Relaxed surfaces of TiMnO3 (R3c)

Miller indices refer to the conventional cell with roughly a = 5.2 Å, c = 13.7 Å. A slab's termination, or an adsorbate's site, needn't be the most stable one. Unless it was free, the lattice is the bulk crystal's, which may come from another functional.

A (10-14) slab (16 Mn, 48 O and 16 Ti atoms), relaxed in r2SCAN+U with the first 32 atoms held:
80
Lattice="9.179 0 0 3.2806 8.5727 0 0 0 25.6454" pbc="T T F"
Mn 1.587 1.092 11.251
Mn 4.701 3.235 11.251
Mn 7.816 5.378 11.251
Mn 10.931 7.521 11.251
Ti 7.54 2.03 11.558
Ti 10.655 4.173 11.558
Ti 4.591 6.316 11.558
Ti 7.706 8.46 11.558
O 6.206 0.391 11.802
O 8.647 3.513 11.802
O 3.256 4.677 11.802
O 5.698 7.799 11.802
O 1.791 2.492 12.823
O 6.082 2.926 12.823
O 8.021 6.778 12.823
O 3.133 7.212 12.823
O 3.977 0.756 13.447
O 8.192 1.301 13.447
O 10.207 5.043 13.447
O 5.243 5.588 13.447
Mn 6.01 0.978 13.987
Mn 9.125 3.121 13.987
Mn 3.061 5.264 13.987
Mn 6.176 7.407 13.987
Ti 2.785 1.916 14.294
Ti 5.9 4.059 14.294
Ti 9.015 6.202 14.294
Ti 12.129 8.346 14.294
O 1.451 0.277 14.539
O 3.892 3.399 14.539
O 7.68 4.563 14.539
O 10.122 7.685 14.539
O 6.4 3.212 7.445
O 8.359 6.98 7.403
O 4.333 1.032 8.063
O 8.69 1.657 8.077
O 10.591 5.174 8.056
O 5.369 5.895 8.055
Mn 6.413 1.343 8.199
Mn 6.592 7.572 8.255
Mn 9.414 3.513 8.485
Mn 3.369 5.468 8.534
Ti 6.166 4.355 8.707
Ti 9.338 6.428 8.681
O 1.829 0.481 8.92
O 10.611 8.003 8.864
Ti 9.099 0.22 9
Ti 3.242 1.982 9.023
O 4.139 3.617 9.076
O 8.01 4.868 9.125
O 6.561 2.542 10.132
O 1.597 3.01 10.073
O 3.584 6.901 10.093
O 7.907 7.413 10.108
O 8.791 0.848 10.759
O 3.732 1.461 10.778
O 5.767 5.134 10.802
O 10.018 5.721 10.809
O 6.106 2.318 15.547
O 1.412 2.98 15.471
O 3.273 6.63 15.546
O 7.608 7.092 15.559
O 3.502 1.285 16.233
O 8.384 0.638 16.285
O 5.535 4.914 16.28
Mn 4.397 3.139 16.601
Mn 7.509 4.801 16.769
O 9.509 5.342 16.773
Mn 10.569 7.178 16.929
Ti 7.278 8.27 16.88
Ti 6.963 1.557 16.977
Ti 10.601 3.774 17.093
Ti 4.156 6.17 17.066
O 3.137 4.508 17.429
O 5.771 0.094 17.531
O 5.679 7.54 17.502
Mn 0.887 0.529 17.597
O 7.315 3.03 17.831
O 3.132 7.252 18.096
O 1.13 2.418 18.163

A (11-20) slab (8 Mn, 24 O and 8 Ti atoms), relaxed in r2SCAN+U:
40
Lattice="5.4875 0 0 0.5543 7.5416 0 0 0 24.5793" pbc="T T F"
O 1.153 4.095 7.582
O 5.078 7.537 7.583
O 2.403 1.772 7.879
Mn 0.236 1.817 8.26
Mn 0.717 5.941 8.324
Ti 2.967 0.039 8.471
Ti 2.609 3.632 8.479
O 3.055 5.65 8.66
O 0.942 0.18 9.417
O 4.501 3.11 9.371
O 3.654 0.266 10.139
O 1.791 3.278 10.081
O 5.629 5.528 10.353
Ti 5.597 3.763 10.923
Mn 3.46 5.839 10.904
Mn 3.228 2.083 11.046
Ti 0.621 7.492 11.034
O 5.421 1.745 11.569
O 3.882 4.03 11.923
O 2.047 6.873 12.035
O 1.14 4.027 12.629
O 4.791 6.886 12.585
O 2.671 1.735 13.008
Mn 0.498 2.066 13.532
Ti 2.856 3.78 13.596
Ti 3.364 7.503 13.614
Mn 0.718 5.821 13.682
O 2.909 5.518 14.226
O 0.917 0.248 14.47
O 4.508 3.213 14.487
O 1.742 3.148 15.165
O 3.632 0.225 15.252
O 5.698 5.592 15.844
Ti 5.402 3.636 16.045
Ti 0.21 0.016 16.141
Mn 3.105 2.011 16.26
Mn 3.445 5.848 16.281
O 5.287 1.779 16.694
O 3.881 3.96 16.972
O 2.209 7.237 17.076

A (10-14) slab (8 Mn, 24 O and 8 Ti atoms), relaxed in r2SCAN+U with the first 20 atoms held:
40
Lattice="5.203 0 0 0 7.5619 0 0 0 24.625" pbc="T T F"
O 3.639 3.089 10.086
O 1.564 6.87 10.086
O 4.233 0.125 10.711
O 0.97 3.906 10.711
Mn 0 1.926 11.251
Mn 0 5.707 11.251
Ti 2.601 3.581 11.558
Ti 2.601 7.362 11.558
O 2.008 1.553 11.802
O 3.195 5.334 11.802
O 4.165 2.888 12.823
O 1.037 6.669 12.823
O 1.631 3.705 13.447
O 3.572 7.486 13.447
Mn 2.601 1.725 13.987
Mn 2.601 5.506 13.987
Ti 0 3.38 14.294
Ti 0 7.161 14.294
O 0.594 1.352 14.539
O 4.609 5.133 14.539
O 4.111 3.118 7.532
O 1.091 6.899 7.532
O 3.485 0.434 8.135
O 1.718 4.215 8.135
Mn 2.605 2.381 8.309
Mn 2.597 6.161 8.309
Ti 0.015 0.039 8.767
Ti 5.187 3.82 8.767
O 0.831 1.809 8.962
O 4.372 5.59 8.962
O 3.713 2.621 15.563
O 1.49 6.402 15.563
O 0.798 3.519 16.369
O 4.405 7.3 16.369
Mn 0.119 1.528 16.635
Mn 5.084 5.309 16.635
Ti 2.599 3.256 16.935
Ti 2.604 7.037 16.935
O 2.05 1.244 17.368
O 3.153 5.025 17.368

A (01-15) slab (10 Mn, 30 O and 10 Ti atoms), relaxed in r2SCAN+U with the first 18 atoms held:
50
Lattice="5.203 0 0 2.6015 8.8026 0 0 0 26.2155" pbc="T T F"
Mn 2.601 8.073 11.185
Ti 2.601 4.709 11.442
O 6.767 6.259 11.515
O 0.594 1.369 11.813
O 4.233 5.382 12.051
Mn 2.601 1.749 12.36
Ti 5.203 7.188 12.618
O 6.24 8.739 12.69
O 2.008 3.849 12.989
O 3.572 7.861 13.227
Mn 5.203 4.229 13.535
Ti 5.203 0.865 13.793
O 4.165 2.415 13.865
O 5.797 6.328 14.164
O 1.631 1.538 14.402
Mn 2.601 6.708 14.711
Ti 2.601 3.344 14.968
O 3.639 4.895 15.041
O 2.522 4.753 7.096
Mn 5.378 0.765 7.839
O 3.682 7.783 7.813
Ti 2.624 6.185 8.054
O 4.65 2.516 8.387
Mn 2.711 3.234 8.501
O 6.116 6.767 8.51
O 1.852 1.315 8.899
Ti 5.218 8.414 9.112
O 3.261 5.316 9.567
O 4.303 0.302 9.657
Mn 5.258 5.546 10.011
Ti 5.149 2.308 10.212
O 6.315 3.784 10.276
O 4.598 7.727 10.664
O 3.609 2.944 10.937
O 7.216 8.782 15.326
Mn 2.621 0.203 15.625
O 6.202 3.983 15.607
Ti 5.209 5.818 16.215
O 4.178 7.383 16.306
O 3.231 2.367 16.49
O 6.852 6.466 16.806
Mn 5.174 2.914 17.047
O 0.931 1.146 17.541
Ti 2.561 8.092 17.544
O 4.662 4.815 17.623
O 3.669 0.292 18.179
Ti 2.548 1.737 18.151
Mn 2.837 5.218 18.494
O 3.058 7.18 18.901
O 2.453 3.306 18.966

A (11-26) slab (12 Mn, 36 O and 12 Ti atoms), relaxed in r2SCAN+U with the first 20 atoms held:
60
Lattice="7.5619 0 0 -3.5799 8.2702 0 0 0 24.2429" pbc="T T F"
O -0.088 8.187 10.793
Mn -1.252 4.368 10.898
Mn 2.529 4.368 10.898
O 2.156 2.291 11.042
O 0.729 5.462 11.086
O 5.937 1.17 11.435
Ti 0.404 1.811 11.469
Ti 4.185 1.811 11.469
O 3.692 6.229 11.48
O 4.51 3.631 11.728
O -0.088 3.277 12.514
Mn -1.051 7.728 12.62
Mn 2.73 7.728 12.62
O 0.729 0.552 12.808
O -1.423 5.651 12.763
O 3.692 1.319 13.201
O 2.358 4.53 13.156
Ti 0.605 5.172 13.19
Ti 4.386 5.172 13.19
O 0.93 6.991 13.45
O 5.05 4.132 7.113
O -0.574 1.972 7.309
Mn -1.522 5.917 7.444
Mn 2.301 6.043 7.579
O 0.518 5.043 7.652
O 2.197 2.58 7.767
O 4.153 6.833 7.753
Ti 0.422 3.184 8.023
O -0.382 7.555 8.129
Ti 3.901 3.366 8.164
Mn 6.226 1.01 8.94
Mn 2.358 0.9 9.023
O 3.285 4.806 9.106
O 2.1 7.248 9.295
O 4.448 2.069 9.38
Ti 4.191 6.749 9.63
O -1.658 5.955 9.702
Ti 0.31 6.812 9.689
O -0.173 2.938 9.791
O 0.541 0.303 9.957
Mn 6.123 2.439 13.74
Mn 2.741 2.723 14.299
O 3.922 6.53 14.333
O 6.111 0.608 14.541
O 4.788 3.8 14.535
O -1.213 7.892 14.912
Ti 0.472 0.126 15.021
O 0.013 4.764 14.996
Ti 4.302 0.124 15.112
O 0.925 2.083 15.121
O 3.975 1.779 15.988
Mn -1.086 6.264 16.145
Ti 0.63 3.507 16.178
O 0.971 7.101 16.323
Ti 4.801 3.49 16.417
Mn 2.934 6.168 16.393
O 2.302 4.106 16.569
O 4.101 7.903 16.615
O 4.822 5.24 16.86
O -1.056 3.136 16.953
